Relaxed point defects in AgPt7 (Fm-3m)

Each is one defect in a periodic cell, named by the atoms that it adds and removes. Nearby atoms may have rearranged, and its site needn't be the most stable one. Unless it was free, the lattice is the bulk crystal's, which may come from another functional.

One Pt vacancy (Ag6Pt41), relaxed in r2SCAN:
47
Lattice="7.902 3.951 -3.951 3.951 -7.902 -3.951 -7.902 3.951 -3.951" pbc="T T T"
Pt 3.958 -1.951 -9.883
Pt 1.975 0.05 -9.873
Pt 3.957 0.069 -7.971
Pt 1.975 1.971 -7.952
Pt 0.008 -3.946 -7.892
Pt 7.894 -3.941 -7.897
Pt -1.975 -1.971 -7.852
Pt 1.996 -1.954 -7.916
Pt 5.912 -1.958 -7.924
Pt 9.87 -1.972 -7.862
Ag 0 0 -7.902
Pt -1.996 1.954 -7.888
Pt -0.008 3.946 -7.912
Ag -3.951 -3.858 -7.809
Pt 3.958 1.981 -5.951
Pt 1.984 3.937 -5.95
Pt 3.944 -5.932 -5.902
Pt 1.99 -3.973 -5.909
Pt 5.906 -3.965 -5.905
Pt -1.968 -3.911 -5.923
Pt 0.031 -1.979 -5.923
Pt 3.951 -1.975 -5.926
Pt 7.871 -1.972 -5.93
Pt -1.975 -0.05 -5.931
Pt 1.996 0.014 -5.948
Pt 5.912 0.022 -5.943
Pt 9.87 -0.04 -5.93
Pt -3.958 1.951 -5.921
Pt 0 1.985 -5.917
Pt -1.975 3.951 -5.926
Ag 0 -3.951 -3.951
Pt -1.968 -1.979 -3.991
Ag -3.951 -0.093 -4.044
Pt 0.008 -0.01 -3.956
Ag 3.951 0 -3.951
Pt -5.926 1.975 -3.951
Pt -1.984 1.951 -3.965
Pt 1.975 1.975 -3.951
Ag 0 3.951 -3.951
Pt 3.945 -4.02 -3.882
Pt 1.99 -1.992 -3.929
Pt 5.935 2 -3.937
Pt -1.975 0 -1.975
Pt 1.967 0.014 -1.951
Pt -3.951 1.936 -2.015
Pt 3.951 1.966 -1.985
Pt 0 -1.936 -1.936
